Relaxed point defects in Ga6Te5Se (P-62m)

Each is one defect in a periodic cell, named by the atoms that it adds and removes. Nearby atoms may have rearranged, and its site needn't be the most stable one. Unless it was free, the lattice is the bulk crystal's, which may come from another functional.

One interstitial Ga atom (Ga37Se6Te30, charge -1), loosely relaxed in r2SCAN+rVV10:
73
Lattice="10.4521 6.0345 0 0 12.0691 0 0 0 16.7424" pbc="T T T"
Ga 7.438 9.992 0.496
Ga 4.832 11.533 0.468
Ga 2.343 4.171 1.237
Ga 5.674 6.091 1.223
Ga 2.36 8.012 1.216
Ga 9.174 12.132 1.196
Ga 5.826 14.071 1.199
Ga 9.312 16.224 1.266
Ga 9.318 7.895 1.356
Ga 2.082 12.063 1.356
Se 6.915 12.09 2.254
Se 3.453 6.083 2.359
Te 6.869 8.106 2.442
Te 3.504 10.06 2.423
Te 3.438 2.072 2.464
Te 6.938 4.082 2.475
Se 10.374 6.002 2.54
Te 10.434 10.107 2.467
Te 10.436 14.125 2.469
Te 1.147 2.001 5.866
Te 4.626 4.016 5.872
Te 1.154 6.022 5.875
Te 8.111 6.031 5.86
Te 4.621 8.032 5.866
Te 1.152 10.049 5.871
Te 8.108 10.057 5.86
Te 4.637 12.057 5.856
Te 8.109 14.061 5.856
Ga 5.794 6.03 7.149
Ga 9.273 8.044 7.139
Ga 5.786 10.045 7.144
Ga 2.316 12.063 7.144
Ga 9.279 12.063 7.149
Ga 5.793 14.07 7.145
Ga 9.269 16.083 7.13
Ga 2.307 4.011 7.158
Ga 2.306 8.039 7.161
Ga 2.297 4.017 9.587
Ga 5.798 6.031 9.578
Ga 2.298 8.044 9.588
Ga 9.272 8.042 9.566
Ga 5.778 10.047 9.574
Ga 2.305 12.065 9.571
Ga 9.273 12.068 9.578
Ga 5.789 14.078 9.574
Ga 9.261 16.078 9.551
Te 8.125 6.024 10.847
Te 1.121 10.062 10.844
Te 1.136 1.998 10.86
Te 4.625 4.02 10.86
Te 1.139 6.028 10.873
Te 4.622 8.032 10.866
Te 8.103 10.051 10.852
Te 4.627 12.062 10.859
Te 8.107 14.075 10.858
Te 6.963 7.963 14.23
Te 3.345 10.053 14.219
Te 3.419 2.048 14.326
Te 6.978 4.043 14.319
Te 10.425 10.059 14.33
Se 6.957 12.14 14.253
Te 10.396 14.131 14.311
Se 3.445 6.053 14.38
Se 10.437 6.091 14.468
Ga 5.8 10.122 15.321
Ga 2.34 4.164 15.549
Ga 5.655 6.024 15.525
Ga 2.316 7.957 15.52
Ga 9.093 12.054 15.507
Ga 5.808 13.955 15.508
Ga 9.282 8.001 15.639
Ga 2.241 12.087 15.639
Ga 9.341 16.247 15.568

One interstitial Ga atom (Ga37Se6Te30, charge -3), loosely relaxed in r2SCAN+rVV10:
73
Lattice="10.4521 6.0345 0 0 12.0691 0 0 0 16.7424" pbc="T T T"
Ga 10.267 16.118 1.012
Ga 6.139 5.912 1.107
Ga 9.736 7.945 1.112
Ga 2.664 12.11 1.094
Ga 6.294 14.03 1.128
Ga 2.739 4.123 1.175
Ga 6.186 10.132 1.207
Ga 9.515 12.086 1.228
Ga 2.643 7.892 1.281
Se 3.914 5.985 2.292
Se 7.272 12.068 2.317
Se 0.532 12.241 2.296
Te 7.556 16.071 2.311
Te 0.337 4.015 2.375
Te 7.331 7.986 2.369
Te 3.793 10.062 2.415
Te 3.913 14.106 2.355
Te 0.355 7.867 2.673
Ga 9.083 5.865 4.303
Te 0.79 10.208 5.729
Te 0.766 1.948 5.844
Te 4.283 4.04 5.865
Te 0.876 6.007 5.888
Te 4.341 8.027 5.897
Te 7.842 10.025 5.924
Te 4.421 12.106 5.968
Te 7.851 14.14 5.957
Te 7.471 6.061 6.614
Ga 1.947 8.156 7.077
Ga 2.036 12.096 7.142
Ga 1.982 3.986 7.191
Ga 5.496 10.007 7.19
Ga 9.002 12.073 7.151
Ga 5.49 14.215 7.223
Ga 9.007 8.061 7.31
Ga 9.06 16.125 7.28
Ga 4.007 6.047 7.826
Ga 2.267 7.805 9.473
Ga 2.213 4.005 9.613
Ga 5.699 5.982 9.594
Ga 5.611 10.002 9.611
Ga 2.094 12.019 9.583
Ga 9.095 12.043 9.569
Ga 9.17 8.096 9.718
Ga 5.589 14.167 9.652
Ga 9.235 16.048 9.693
Te 4.456 12.063 10.812
Te 1.032 1.964 10.944
Te 0.94 5.979 10.869
Te 8.037 6.019 10.912
Te 4.491 8.033 10.949
Te 1.118 9.941 10.881
Te 7.923 10.092 10.928
Te 7.957 14.048 10.877
Te 4.445 4.017 11.053
Te 6.968 16.045 13.935
Se 0.339 12.157 14.22
Te 0.265 4.09 14.296
Te 7.238 8.029 14.274
Te 0.132 8.174 14.321
Te 3.754 10.029 14.302
Te 3.742 14.097 14.282
Se 3.653 6.13 14.419
Se 7.235 12.041 14.381
Ga 5.951 5.946 15.406
Ga 9.665 7.937 15.43
Ga 2.455 12.067 15.437
Ga 6.142 14.019 15.429
Ga 2.652 4.149 15.494
Ga 6.134 10.125 15.519
Ga 9.446 12.152 15.53
Ga 9.298 16.498 15.491
Ga 2.477 8.036 15.585

One interstitial Ga atom (Ga37Se6Te30, charge +2, atomic moments summing to 0.6 μB), relaxed in r2SCAN+rVV10:
73
Lattice="10.4521 6.0345 0 0 12.0691 0 0 0 16.7424" pbc="T T T"
Ga 2.27 4.335 1.06
Ga 2.103 11.895 1.065
Ga 6.094 13.981 1.067
Ga 5.682 6.036 1.162
Ga 9.358 7.946 1.157
Ga 2.395 7.959 1.187
Ga 5.877 10.172 1.157
Ga 9.182 12.068 1.187
Ga 9.348 16.212 1.184
Te 3.484 2.03 1.852
Se 0.005 0.016 2.345
Se 6.973 12.077 2.343
Te 0.018 4.017 2.418
Te 6.973 4.032 2.418
Se 3.487 6.048 2.35
Te -0.001 8.061 2.402
Te 6.966 8.052 2.384
Te 3.507 10.08 2.413
Ga 3.475 2.008 4.527
Te 1.163 6.029 5.915
Te 8.124 6.013 5.91
Te 4.629 8.024 5.911
Te 1.154 10.051 5.913
Te 8.124 10.058 5.883
Te 8.129 14.068 5.917
Te 4.641 4.023 6.039
Te 1.143 2.002 6.068
Te 4.654 12.058 6.057
Ga 2.308 8.044 7.22
Ga 9.145 8.037 7.246
Ga 9.292 12.058 7.208
Ga 9.292 16.076 7.217
Ga 2.285 4.087 7.307
Ga 5.866 6.133 7.259
Ga 5.861 9.932 7.251
Ga 2.287 11.993 7.311
Ga 5.883 14.088 7.306
Ga 9.284 12.063 9.638
Ga 9.29 16.075 9.646
Ga 2.295 4.034 9.722
Ga 5.797 6.024 9.691
Ga 2.292 8.047 9.651
Ga 9.277 8.042 9.681
Ga 5.794 10.05 9.683
Ga 2.317 12.048 9.726
Ga 5.813 14.076 9.722
Te 1.136 2 10.945
Te 8.128 6.015 10.925
Te 4.619 8.034 10.921
Te 8.118 10.055 10.928
Te 8.143 14.065 10.943
Te 4.631 4.025 10.951
Te 1.134 6.047 10.952
Te 1.138 10.043 10.959
Te 4.651 12.052 10.962
Te 6.999 4.045 14.225
Te 3.52 10.04 14.223
Te 10.441 10.067 14.215
Te 3.49 2.025 14.298
Se 10.431 6.034 14.28
Se 3.505 6.077 14.276
Te 6.973 8.048 14.276
Te 0.009 8.058 14.304
Se 7.009 12.049 14.285
Ga 2.363 4.193 15.383
Ga 2.182 12.026 15.383
Ga 5.936 13.971 15.385
Ga 5.686 6.027 15.466
Ga 9.374 7.945 15.461
Ga 2.41 7.952 15.486
Ga 5.882 10.172 15.467
Ga 9.185 12.064 15.488
Ga 9.353 16.211 15.49

One interstitial Te atom (Ga36Se6Te31, charge +2), loosely relaxed in r2SCAN+rVV10:
73
Lattice="10.4521 6.0345 0 0 12.0691 0 0 0 16.7424" pbc="T T T"
Ga 9.219 8.179 0.946
Ga 2.444 12.077 1.037
Ga 9.267 16.05 1.045
Ga 2.391 4.148 1.132
Ga 5.685 6.052 1.131
Ga 2.395 7.956 1.145
Ga 5.867 10.193 1.148
Ga 9.173 12.104 1.152
Ga 5.886 13.998 1.179
Se 10.45 6.114 1.738
Se 3.491 6.052 2.3
Se 6.978 12.089 2.321
Te 3.484 2.037 2.398
Te 0.005 4.046 2.352
Te 6.991 4.061 2.398
Te 0.009 8.075 2.393
Te 6.96 8.072 2.359
Te 3.497 10.069 2.402
Te 10.074 6.803 4.311
Te 4.65 3.979 5.896
Te 1.143 6.018 5.913
Te 4.615 8.029 5.925
Te 1.183 9.99 5.942
Te 8.152 9.982 5.93
Te 4.672 12.024 5.948
Te 8.138 14.015 5.943
Te 8.071 5.933 6.239
Te 1.237 1.979 6.327
Ga 5.831 10.009 7.236
Ga 9.286 12.003 7.241
Ga 5.816 14.049 7.238
Ga 2.438 4.232 7.301
Ga 5.556 6.022 7.302
Ga 2.296 8.009 7.256
Ga 2.434 11.862 7.33
Ga 9.379 15.913 7.305
Ga 9.201 8.097 7.43
Ga 2.333 4.003 9.732
Ga 5.788 5.997 9.73
Ga 2.305 8.004 9.682
Ga 5.818 10.014 9.67
Ga 2.369 11.965 9.742
Ga 9.29 12.013 9.672
Ga 5.809 14.05 9.662
Ga 9.323 16.004 9.72
Ga 9.252 8.034 9.831
Te 1.19 1.949 10.925
Te 4.626 8.014 10.943
Te 4.653 3.973 10.974
Te 8.121 5.948 10.957
Te 1.15 5.998 10.966
Te 1.167 9.998 11.02
Te 8.099 10.061 11.02
Te 4.693 12.032 10.971
Te 8.118 14.011 10.952
Te 3.516 2.053 14.218
Te 6.966 4.033 14.222
Te 0.042 4.085 14.155
Te 0.022 8.046 14.235
Te 6.917 8.07 14.164
Te 3.519 10.05 14.21
Se 0.018 0.032 14.3
Se 3.494 6.042 14.301
Se 6.981 12.097 14.325
Ga 9.318 8.033 15.285
Ga 2.385 4.139 15.443
Ga 5.695 6.05 15.439
Ga 2.258 12.087 15.359
Ga 9.352 16.201 15.366
Ga 2.408 7.951 15.452
Ga 5.883 10.18 15.451
Ga 9.188 12.075 15.453
Ga 5.882 13.998 15.477

One interstitial Te atom (Ga36Se6Te31, charge -2), loosely relaxed in r2SCAN+rVV10:
73
Lattice="10.4521 6.0345 0 0 12.0691 0 0 0 16.7424" pbc="T T T"
Ga 2.569 3.997 1.245
Ga 5.686 6.039 1.207
Ga 2.409 7.941 1.213
Ga 9.437 7.85 1.203
Ga 5.753 10.192 1.213
Ga 9.127 12.009 1.189
Ga 5.627 14.028 1.214
Ga 9.229 16.18 1.181
Ga 1.736 11.25 1.376
Te 0.072 3.978 2.333
Se 6.897 12.104 2.282
Te 6.922 4.013 2.422
Se 3.497 6.053 2.355
Te 6.985 8.082 2.354
Te 10.406 14.052 2.351
Se 10.19 5.926 2.58
Te 3.539 9.877 2.693
Te 3.648 2.27 2.941
Te 1.223 2.078 5.883
Te 4.721 4.146 5.874
Te 1.233 6.095 5.858
Te 8.192 6.117 5.876
Te 4.73 8.105 5.902
Te 1.2 10.124 5.904
Te 8.194 10.131 5.86
Te 4.717 12.144 5.875
Te 8.183 14.143 5.884
Ga 2.392 8.106 7.149
Ga 2.404 4.095 7.154
Ga 5.893 6.12 7.196
Ga 9.352 8.121 7.159
Ga 5.876 10.139 7.16
Ga 2.393 12.14 7.155
Ga 9.365 12.135 7.151
Ga 5.848 14.185 7.152
Ga 9.318 16.172 7.168
Ga 2.406 4.094 9.582
Ga 5.913 6.125 9.589
Ga 2.391 8.105 9.575
Ga 9.343 8.126 9.585
Ga 5.869 10.135 9.585
Ga 2.388 12.143 9.585
Ga 9.36 12.141 9.58
Ga 5.846 14.184 9.584
Ga 9.323 16.176 9.594
Te 4.711 8.116 10.849
Te 1.211 10.12 10.84
Te 1.214 2.083 10.851
Te 4.723 4.143 10.871
Te 1.229 6.097 10.869
Te 8.205 6.121 10.901
Te 8.19 10.142 10.878
Te 4.712 12.146 10.864
Te 8.176 14.143 10.857
Te 3.636 2.258 13.804
Te 3.521 9.92 14.086
Se 10.28 17.993 14.163
Te 6.932 4.023 14.26
Te 0.091 3.959 14.387
Se 3.502 6.058 14.366
Te 6.998 8.087 14.369
Se 6.904 12.085 14.432
Te 10.418 14.029 14.354
Ga 2.577 4.011 15.495
Ga 5.694 6.046 15.505
Ga 9.46 7.822 15.511
Ga 2.423 7.946 15.506
Ga 5.748 10.181 15.519
Ga 9.138 11.988 15.515
Ga 5.675 14.042 15.467
Ga 9.242 16.183 15.491
Ga 1.628 11.01 15.616
Te 2.677 13.072 16.672

One interstitial Te atom (Ga36Se6Te31, charge -4), loosely relaxed in r2SCAN+rVV10:
73
Lattice="10.4521 6.0345 0 0 12.0691 0 0 0 16.7424" pbc="T T T"
Ga 2.586 7.931 1.15
Ga 6.563 10.094 1.062
Ga 2.466 11.874 1.087
Ga 2.478 4.038 1.178
Ga 5.805 5.969 1.244
Ga 9.226 12.072 1.234
Ga 6.078 13.832 1.152
Ga 9.488 16.141 1.193
Ga 9.373 7.826 1.276
Se 3.559 5.955 2.334
Te 3.826 9.953 2.316
Se 0.225 11.98 2.288
Te 3.652 13.976 2.272
Te 0.075 3.973 2.383
Te 0.189 8.022 2.397
Te 7.084 15.99 2.368
Se 7.161 12.169 2.559
Te 7.078 7.832 2.652
Te 1.518 1.964 5.347
Te 7.982 5.867 5.546
Te 8.018 10.145 5.663
Te 4.688 12.065 5.93
Te 4.661 4.05 6.026
Te 1.149 5.958 6.019
Te 4.578 8.05 5.995
Te 1.12 10.135 6.045
Te 8.17 14.076 6.014
Ga 9.439 7.983 6.122
Ga 2.27 3.814 7.203
Ga 9.237 11.973 7.224
Ga 5.815 14.069 7.229
Ga 9.186 16.27 7.247
Ga 5.927 6.159 7.279
Ga 2.237 8.054 7.253
Ga 5.846 10.011 7.269
Ga 2.31 12.222 7.256
Te 10.119 7.725 8.509
Ga 7.624 7.977 9.077
Ga 2.134 3.735 9.678
Ga 5.709 5.905 9.695
Ga 2.178 8.048 9.654
Ga 5.81 10.06 9.713
Ga 9.156 11.935 9.658
Ga 5.794 14.048 9.663
Ga 9.133 16.31 9.67
Ga 2.32 12.234 9.753
Te 1.093 5.942 10.825
Te 1.059 10.13 10.842
Te 4.495 3.923 10.895
Te 4.52 8.002 10.857
Te 8.143 14.087 10.851
Te 8.092 10 11.044
Te 4.66 12.065 10.992
Te 7.887 6.027 11.139
Te 1.244 1.948 11.373
Te 3.303 9.95 13.967
Se 7.13 12.177 14.167
Te 0.044 7.995 14.319
Te 3.6 14.01 14.326
Te 7.022 16.118 14.346
Te 0.015 3.99 14.384
Se 3.55 5.957 14.372
Se 10.398 6.08 14.411
Te 6.823 8.219 14.437
Ga 2.452 7.923 15.449
Ga 2.251 11.933 15.395
Ga 2.442 4.044 15.505
Ga 9.137 12.055 15.534
Ga 6.009 13.914 15.486
Ga 9.409 16.173 15.509
Ga 5.749 6.088 15.551
Ga 9.207 7.967 15.581
Ga 5.511 10.712 15.6

One interstitial Te atom (Ga36Se6Te31, charge -1, atomic moments summing to 0.6 μB), loosely relaxed in r2SCAN+rVV10:
73
Lattice="10.4521 6.0345 0 0 12.0691 0 0 0 16.7424" pbc="T T T"
Ga 2.539 4.067 1.233
Ga 5.692 6.049 1.209
Ga 2.415 7.925 1.212
Ga 9.431 7.879 1.205
Ga 5.802 10.187 1.207
Ga 9.142 12.019 1.194
Ga 5.707 14.038 1.219
Ga 9.213 16.162 1.195
Ga 1.726 11.214 1.329
Se 6.919 12.102 2.302
Te 0.071 3.993 2.356
Se 3.512 6.065 2.381
Te 6.992 8.079 2.379
Te 10.421 14.057 2.364
Te 6.915 4.028 2.459
Se 10.224 5.935 2.541
Te 3.548 9.907 2.64
Te 3.594 2.201 2.824
Te 8.188 10.136 5.849
Te 1.209 2.067 5.898
Te 4.708 4.118 5.863
Te 1.233 6.095 5.865
Te 8.188 6.105 5.881
Te 4.72 8.098 5.899
Te 1.209 10.118 5.892
Te 4.72 12.126 5.885
Te 8.18 14.141 5.884
Ga 2.394 4.088 7.154
Ga 5.878 6.097 7.174
Ga 2.389 8.107 7.157
Ga 9.331 8.128 7.156
Ga 5.882 10.12 7.161
Ga 2.393 12.129 7.159
Ga 9.362 12.133 7.152
Ga 5.851 14.172 7.152
Ga 9.332 16.162 7.164
Ga 2.384 4.091 9.584
Ga 5.882 6.103 9.587
Ga 2.384 8.107 9.583
Ga 9.33 8.133 9.58
Ga 5.879 10.122 9.585
Ga 2.382 12.136 9.585
Ga 9.359 12.136 9.582
Ga 5.849 14.175 9.584
Ga 9.326 16.171 9.589
Te 1.199 2.075 10.847
Te 1.205 10.12 10.848
Te 4.699 4.121 10.871
Te 1.224 6.097 10.876
Te 8.191 6.12 10.878
Te 4.71 8.109 10.851
Te 8.19 10.142 10.887
Te 4.712 12.134 10.852
Te 8.177 14.141 10.856
Te 3.59 2.208 13.88
Te 3.515 9.957 14.14
Te 6.93 4.031 14.24
Se 10.303 17.997 14.227
Se 3.52 6.071 14.333
Te 7 8.081 14.349
Te 10.425 14.045 14.344
Te 0.077 3.974 14.362
Se 6.924 12.087 14.418
Ga 2.545 4.077 15.482
Ga 5.701 6.049 15.506
Ga 2.426 7.924 15.502
Ga 9.444 7.857 15.52
Ga 5.792 10.177 15.521
Ga 9.151 12.005 15.517
Ga 5.72 14.04 15.47
Ga 9.212 16.165 15.502
Ga 1.611 10.98 15.652
Te 2.716 13.181 16.68

One interstitial Te atom (Ga36Se6Te31, charge -5, atomic moments summing to 0.5 μB), loosely relaxed in r2SCAN+rVV10:
73
Lattice="10.4521 6.0345 0 0 12.0691 0 0 0 16.7424" pbc="T T T"
Ga 6.569 10.081 1.07
Ga 2.479 11.863 1.074
Ga 6.093 13.828 1.128
Ga 2.478 4.025 1.189
Ga 5.817 5.959 1.247
Ga 2.59 7.924 1.151
Ga 9.248 12.058 1.234
Ga 9.505 16.125 1.183
Ga 9.377 7.826 1.281
Se 3.565 5.947 2.338
Te 3.832 9.945 2.318
Se 0.235 11.971 2.273
Te 3.672 13.964 2.257
Te 0.08 3.967 2.408
Te 0.2 8.017 2.415
Te 7.1 15.979 2.369
Se 7.168 12.168 2.549
Te 7.09 7.817 2.67
Te 1.515 1.993 5.274
Te 7.983 5.853 5.552
Te 8.001 10.154 5.686
Te 4.668 12.08 5.914
Te 4.682 4.081 6.013
Te 1.145 5.965 6.006
Te 4.559 8.054 6.012
Te 1.12 10.13 6.042
Te 8.16 14.098 6.018
Ga 9.453 7.988 6.07
Ga 2.276 3.806 7.189
Ga 9.232 11.994 7.221
Ga 5.795 14.079 7.227
Ga 5.926 6.159 7.281
Ga 2.214 8.051 7.256
Ga 5.808 10.041 7.275
Ga 2.256 12.268 7.259
Ga 9.194 16.264 7.251
Te 10.16 7.717 8.462
Ga 7.639 7.988 9.057
Ga 2.146 3.716 9.687
Ga 5.707 5.893 9.705
Ga 2.178 8.04 9.662
Ga 5.811 10.07 9.73
Ga 9.184 11.956 9.665
Ga 5.786 14.041 9.675
Ga 9.141 16.302 9.677
Ga 2.334 12.214 9.783
Te 1.109 5.94 10.849
Te 4.51 3.924 10.936
Te 4.525 7.996 10.861
Te 1.048 10.098 10.874
Te 8.138 14.096 10.868
Te 8.111 10.013 11.035
Te 7.882 6.028 11.139
Te 4.683 12.064 11.056
Te 1.23 1.942 11.399
Te 3.308 9.943 13.965
Se 7.12 12.17 14.142
Te 7.015 4.061 14.322
Te 0.03 8 14.304
Te 3.59 14.02 14.321
Te 0.002 3.982 14.383
Se 3.533 5.961 14.374
Se 10.392 6.081 14.405
Te 6.818 8.217 14.438
Ga 2.249 11.933 15.382
Ga 2.423 4.048 15.509
Ga 2.428 7.93 15.451
Ga 9.124 12.06 15.528
Ga 6.004 13.917 15.46
Ga 9.394 16.177 15.503
Ga 5.734 6.091 15.552
Ga 9.197 7.964 15.585
Ga 5.511 10.714 15.597

One interstitial Se atom (Ga36Se7Te30, charge +2), relaxed in r2SCAN+rVV10:
73
Lattice="10.4521 6.0345 0 0 12.0691 0 0 0 16.7424" pbc="T T T"
Ga 2.397 4.173 1.212
Ga 5.689 6.063 1.215
Ga 2.391 7.952 1.217
Ga 9.34 7.968 1.213
Ga 5.887 10.192 1.21
Ga 2.208 12.076 1.211
Ga 9.145 12.182 1.204
Ga 5.881 13.998 1.215
Ga 9.368 16.203 1.213
Se 0.001 0.019 2.348
Te 10.427 10.147 2.344
Te 3.48 2.04 2.405
Te 6.99 4.048 2.415
Se 3.497 6.06 2.387
Te 6.966 8.076 2.443
Te 3.503 10.073 2.423
Se 6.971 12.103 2.379
Te 0.022 8.087 2.467
Te 0.877 2.009 5.193
Te 4.84 12.006 5.693
Te 4.791 3.91 5.783
Te 4.655 7.975 5.804
Te 8.225 14.066 5.815
Te 8.125 6.03 5.927
Te 8.095 10.027 5.908
Te 1.161 6.02 5.978
Te 1.185 10.072 5.964
Ga 2.318 3.751 6.495
Ga 2.375 12.34 6.451
Ga 5.774 5.995 7.149
Ga 9.41 8.035 7.124
Ga 5.916 13.975 7.144
Ga 2.42 8.044 7.175
Ga 5.752 9.974 7.158
Ga 9.237 12.044 7.172
Ga 9.273 16.083 7.17
Se 2.679 1.864 8.378
Ga 5.755 6.005 9.571
Ga 2.406 8.042 9.58
Ga 9.4 8.036 9.619
Ga 5.746 9.979 9.59
Ga 9.226 12.057 9.583
Ga 5.89 13.979 9.598
Ga 9.261 16.079 9.576
Ga 2.299 3.76 10.268
Ga 2.356 12.341 10.307
Te 1.142 6.025 10.784
Te 8.101 6.031 10.801
Te 8.094 10.032 10.835
Te 1.174 10.069 10.786
Te 4.647 7.978 10.939
Te 8.202 14.075 10.935
Te 4.781 3.922 10.952
Te 4.825 12.008 11.057
Te 0.856 2.013 11.559
Te 3.49 2.037 14.336
Te 6.996 4.044 14.308
Te 0.028 8.091 14.275
Te 6.979 8.068 14.297
Te 3.509 10.068 14.307
Se 6.978 12.097 14.35
Se 0.006 0.015 14.389
Se 3.503 6.055 14.352
Te 10.436 10.143 14.396
Ga 2.404 4.169 15.529
Ga 5.698 6.055 15.519
Ga 2.398 7.95 15.519
Ga 9.349 7.965 15.528
Ga 5.894 10.185 15.519
Ga 2.213 12.071 15.523
Ga 9.151 12.18 15.529
Ga 5.89 13.995 15.518
Ga 9.367 16.202 15.524

One interstitial Se atom (Ga36Se7Te30, charge -2), relaxed in r2SCAN+rVV10:
73
Lattice="10.4521 6.0345 0 0 12.0691 0 0 0 16.7424" pbc="T T T"
Ga 2.363 4.247 1.154
Ga 5.648 6.086 1.191
Ga 2.354 8.004 1.19
Ga 9.347 8.021 1.18
Ga 5.839 10.228 1.172
Ga 9.16 12.136 1.184
Ga 2.177 12.169 1.183
Ga 5.836 14.057 1.187
Ga 9.329 16.269 1.199
Se 6.943 12.138 2.326
Te 3.435 2.141 2.381
Te 0.009 4.097 2.401
Te 6.951 4.088 2.436
Se 3.459 6.12 2.361
Se 10.432 6.114 2.351
Te 6.944 8.11 2.391
Te 3.456 10.138 2.398
Te 10.42 14.151 2.435
Te 4.422 12.338 5.421
Te 8.304 9.969 5.575
Te 4.579 7.988 5.758
Te 1.101 2.007 6.037
Te 4.614 4.084 5.972
Te 1.115 6.049 5.995
Te 8.103 6.015 5.981
Te 1.14 10.078 5.969
Te 8.015 14.017 6.036
Ga 5.786 10.272 6.275
Ga 2.305 4.026 7.247
Ga 2.337 8.07 7.217
Ga 9.18 11.929 7.199
Ga 2.429 12.076 7.231
Ga 5.612 14.006 7.246
Ga 9.25 16.045 7.223
Ga 5.796 6.15 7.28
Ga 9.097 8.078 7.335
Se 5.81 10.991 8.474
Ga 6.607 8.783 9.032
Ga 2.396 8.019 9.646
Ga 9.144 11.86 9.634
Ga 9.279 16.03 9.626
Ga 2.322 4.027 9.675
Ga 5.748 6.066 9.707
Ga 2.572 12.019 9.708
Ga 5.595 13.946 9.73
Ga 9.375 8.071 9.759
Te 1.082 6.05 10.845
Te 8.058 13.997 10.788
Te 1.276 1.949 10.916
Te 8.141 5.983 10.885
Te 1.167 10.037 10.851
Te 4.625 4.018 10.955
Te 4.624 8.048 10.992
Te 8.159 9.957 11.135
Te 4.614 12.118 11.317
Te 3.457 2.114 14.288
Te 0.005 4.094 14.253
Te 6.966 4.081 14.279
Se 3.471 6.118 14.321
Se 10.439 6.1 14.349
Te 6.951 8.092 14.287
Te 3.464 10.129 14.281
Te 10.435 14.153 14.273
Se 6.96 12.135 14.358
Ga 2.367 4.228 15.495
Ga 5.654 6.082 15.498
Ga 2.373 8.006 15.497
Ga 9.349 8.02 15.488
Ga 5.852 10.219 15.483
Ga 9.168 12.129 15.493
Ga 2.192 12.157 15.495
Ga 5.841 14.045 15.498
Ga 9.34 16.261 15.509

One interstitial Se atom (Ga36Se7Te30, charge -4), loosely relaxed in r2SCAN+rVV10:
73
Lattice="10.4521 6.0345 0 0 12.0691 0 0 0 16.7424" pbc="T T T"
Se 4.533 11.992 0.082
Ga 2.419 4.122 1.203
Ga 5.749 6.08 1.221
Ga 9.302 7.916 1.226
Ga 9.112 12.119 1.202
Ga 5.771 13.916 1.24
Ga 9.306 16.311 1.225
Ga 2.422 8.05 1.254
Ga 5.848 10.185 1.27
Ga 2.208 12.025 1.288
Se 3.497 6.074 2.309
Te 10.449 10.098 2.354
Te 10.425 14.139 2.357
Te 6.967 4.074 2.48
Se 10.337 6.08 2.505
Se 7.049 12.123 2.499
Te 3.407 2.146 2.617
Te 6.974 8.033 2.574
Te 3.401 9.978 2.747
Te 4.643 4.014 5.85
Te 1.162 6.011 5.842
Te 8.117 6.024 5.777
Te 4.627 8.037 5.814
Te 1.142 1.993 5.884
Te 8.132 10.04 5.863
Te 1.082 10.062 5.899
Te 4.636 12.059 5.864
Te 8.113 14.055 5.857
Ga 2.326 4.012 7.143
Ga 5.814 6.048 7.143
Ga 9.249 7.994 7.148
Ga 2.301 8.051 7.129
Ga 5.792 10.032 7.126
Ga 9.292 12.065 7.142
Ga 2.308 12.05 7.158
Ga 5.797 14.083 7.153
Ga 9.183 16.118 7.189
Ga 2.335 3.984 9.573
Ga 5.923 5.913 9.57
Ga 2.364 7.995 9.559
Ga 9.267 7.972 9.585
Ga 5.806 9.991 9.561
Ga 2.332 12.026 9.592
Ga 9.305 12.046 9.572
Ga 5.815 14.04 9.587
Ga 9.307 16.056 9.612
Te 1.148 1.981 10.841
Te 4.687 7.952 10.825
Te 8.131 10.034 10.835
Te 4.634 3.972 10.875
Te 1.17 6.002 10.857
Te 1.204 10.009 10.88
Te 4.657 12.015 10.855
Te 8.126 14.037 10.878
Te 8.186 5.986 10.963
Te 7.019 7.985 14.117
Te 3.51 9.985 14.134
Te 3.465 2.096 14.166
Te 6.988 4.074 14.222
Se 10.364 6.065 14.212
Se 7.042 12.147 14.254
Te 0.01 4.056 14.354
Se 3.498 6.079 14.439
Te 0.026 8.108 14.391
Ga 2.423 4.116 15.511
Ga 5.759 6.087 15.494
Ga 9.301 7.924 15.485
Ga 5.944 10.141 15.498
Ga 2.142 12.064 15.498
Ga 9.125 12.126 15.511
Ga 5.844 13.995 15.512
Ga 9.315 16.308 15.5
Ga 2.449 8.055 15.551

One interstitial Se atom (Ga36Se7Te30, charge +1, atomic moments summing to 0.6 μB), loosely relaxed in r2SCAN+rVV10:
73
Lattice="10.4521 6.0345 0 0 12.0691 0 0 0 16.7424" pbc="T T T"
Ga 2.39 4.173 1.216
Ga 5.694 6.066 1.212
Ga 2.385 7.955 1.222
Ga 9.337 7.966 1.214
Ga 5.885 10.196 1.212
Ga 2.203 12.081 1.212
Ga 9.145 12.184 1.204
Ga 5.881 14.008 1.209
Ga 9.362 16.193 1.201
Se 10.443 6.042 2.337
Te 10.419 10.147 2.348
Te 3.483 2.043 2.404
Te 6.993 4.053 2.414
Se 3.499 6.062 2.383
Te 6.965 8.079 2.447
Te 3.499 10.078 2.424
Se 6.966 12.111 2.376
Te 0.014 8.091 2.473
Te 0.885 2.012 5.146
Te 4.818 3.935 5.743
Te 4.825 12.012 5.696
Te 4.661 7.979 5.833
Te 8.196 14.066 5.84
Te 1.163 6.033 5.907
Te 8.104 10.026 5.936
Te 1.187 10.062 5.934
Te 8.144 6.027 5.955
Ga 2.325 3.748 6.523
Ga 2.344 12.359 6.469
Ga 9.463 8.036 7.113
Ga 5.865 13.998 7.148
Ga 5.783 5.979 7.153
Ga 2.393 8.032 7.162
Ga 5.749 9.999 7.165
Ga 9.274 12.055 7.158
Ga 9.297 16.067 7.171
Se 2.605 1.901 8.385
Ga 5.773 5.995 9.577
Ga 2.39 8.031 9.576
Ga 9.449 8.034 9.614
Ga 5.738 10.007 9.599
Ga 9.26 12.05 9.574
Ga 5.855 13.986 9.606
Ga 9.292 16.068 9.579
Ga 2.315 3.709 10.257
Ga 2.343 12.326 10.274
Te 1.165 6.003 10.796
Te 8.13 6.033 10.785
Te 1.174 10.036 10.832
Te 8.103 10.021 10.807
Te 4.648 7.98 10.92
Te 8.198 14.063 10.904
Te 4.809 3.942 10.985
Te 4.824 12.013 11.086
Te 0.858 1.978 11.591
Te 3.482 2.041 14.336
Te 6.998 4.049 14.309
Te 0.026 8.085 14.266
Te 6.975 8.073 14.29
Te 3.505 10.067 14.312
Se 10.448 6.044 14.404
Se 3.497 6.058 14.357
Te 10.43 10.145 14.398
Se 6.977 12.101 14.354
Ga 2.395 4.171 15.533
Ga 5.696 6.06 15.518
Ga 2.388 7.952 15.524
Ga 9.343 7.968 15.531
Ga 5.891 10.187 15.52
Ga 2.208 12.073 15.525
Ga 9.151 12.183 15.534
Ga 5.883 14.001 15.515
Ga 9.365 16.187 15.527
